Relaxed surfaces of Ba2ZnP2 (Ibam)

Miller indices refer to the conventional cell with roughly a = 6.8 Å, b = 13.3 Å, c = 6.4 Å. A slab's termination, or an adsorbate's site, needn't be the most stable one. Unless it was free, the lattice is the bulk crystal's, which may come from another functional.

A (010) slab (8 Ba, 8 P and 4 Zn atoms), relaxed in r2SCAN+rVV10:
20
Lattice="6.3664 0 0 0 6.7469 0 0 0 26.0497" pbc="T T F"
Ba 3.183 1.405 7.917
Ba 0 5.342 7.917
P 0 2.002 8.402
P 3.183 4.744 8.402
Zn 1.592 3.373 9.777
Zn 4.775 3.373 9.777
P 3.183 2.027 11.118
P 0 4.72 11.118
Ba 0 1.271 11.579
Ba 3.183 5.476 11.579
Ba 3.183 2.102 14.47
Ba 0 4.645 14.47
P 0 1.347 14.931
P 3.183 5.4 14.931
Zn 1.592 0 16.273
Zn 4.775 0 16.273
P 3.183 1.371 17.647
P 0 5.376 17.647
Ba 0 1.968 18.133
Ba 3.183 4.779 18.133

A (110) slab (12 Ba, 12 P and 6 Zn atoms), relaxed in r2SCAN+rVV10:
30
Lattice="6.3664 0 0 3.1832 7.3863 0 0 0 33.1791" pbc="T T F"
Ba 6.366 0.598 8.11
P 3.183 0.563 8.833
Ba 6.366 4.857 9.607
P 3.183 5.604 10.075
Zn 4.807 7.38 10.675
Zn 7.925 7.38 10.675
P 6.366 1.859 11.108
Ba 3.183 2.641 11.424
P 6.366 6.731 12.456
Ba 3.183 6.671 13.325
Ba 6.366 3.728 13.898
P 3.183 3.681 14.756
Ba 3.183 0.505 15.568
P 6.366 1.238 16.045
Zn 1.596 3.081 16.59
Zn 4.77 3.081 16.59
P 6.366 4.924 17.134
Ba 3.183 5.658 17.611
P 3.183 2.482 18.423
Ba 6.366 2.435 19.281
Ba 6.366 6.878 19.854
P 3.183 6.818 20.723
Ba 3.183 3.522 21.755
P 6.366 4.304 22.071
Zn 4.742 6.169 22.505
Zn 7.991 6.169 22.505
P 3.183 0.559 23.104
Ba 6.366 1.306 23.572
P 3.183 5.6 24.346
Ba 6.366 5.565 25.069

A (130) slab (12 Ba, 12 P and 6 Zn atoms), relaxed in r2SCAN+rVV10:
30
Lattice="6.3664 0 0 3.1832 12.0664 0 0 0 28.4953" pbc="T T F"
Ba 6.366 5.32 8.1
P 3.183 5.423 8.809
Ba 3.183 8.389 10.157
P 6.366 7.625 10.251
Zn 1.608 5.736 10.705
Zn 4.759 5.736 10.705
Ba 3.183 3.009 10.87
P 6.366 3.894 10.96
Ba 6.366 10.512 11.712
P 3.183 10.833 12.385
P 3.183 6.098 12.551
Ba 6.366 6.459 13.347
Ba 6.366 1.956 13.589
P 3.183 1.091 13.722
Zn 4.714 11.318 14.248
Zn 8.019 11.318 14.248
P 6.366 9.478 14.774
Ba 3.183 8.613 14.906
Ba 3.183 4.11 15.148
P 6.366 4.47 15.944
P 3.183 11.802 16.11
Ba 3.183 0.057 16.783
P 3.183 6.674 17.535
Ba 6.366 7.559 17.625
Zn 1.575 4.832 17.79
Zn 4.791 4.832 17.79
P 3.183 2.944 18.244
Ba 6.366 2.18 18.339
P 6.366 5.145 19.686
Ba 3.183 5.248 20.396

A (011) slab (12 Ba, 12 P and 6 Zn atoms), relaxed in r2SCAN+rVV10:
30
Lattice="6.7469 0 0 -3.3735 7.3014 0 0 0 31.783" pbc="T T F"
P 1.694 2.613 7.955
Ba 5.101 2.864 8.138
Zn 1.446 0.448 8.286
Ba 1.51 5.659 9.281
P -1.93 5.851 9.501
P 5.354 1.223 10.817
Ba 2.102 1.749 11.092
Zn 3.398 6.684 11.567
Ba -1.273 4.247 12.233
P 2.063 4.716 12.385
P -2.031 7.146 13.626
Ba 4.659 0.276 13.834
Zn 3.373 5.231 14.44
Ba 1.302 2.882 15.108
P 4.702 3.295 15.295
P 2.045 5.757 16.488
Ba -1.302 6.17 16.675
Zn 3.373 3.821 17.343
Ba 5.461 1.474 17.949
P 2.031 1.905 18.157
P 4.684 4.335 19.398
Ba 1.273 4.804 19.55
Zn 3.349 2.367 20.215
Ba 1.271 0.001 20.691
P 4.766 0.527 20.966
P 1.93 3.201 22.282
Ba -1.51 3.392 22.502
Zn 1.927 1.302 23.497
Ba 1.646 6.188 23.645
P -1.694 6.439 23.828
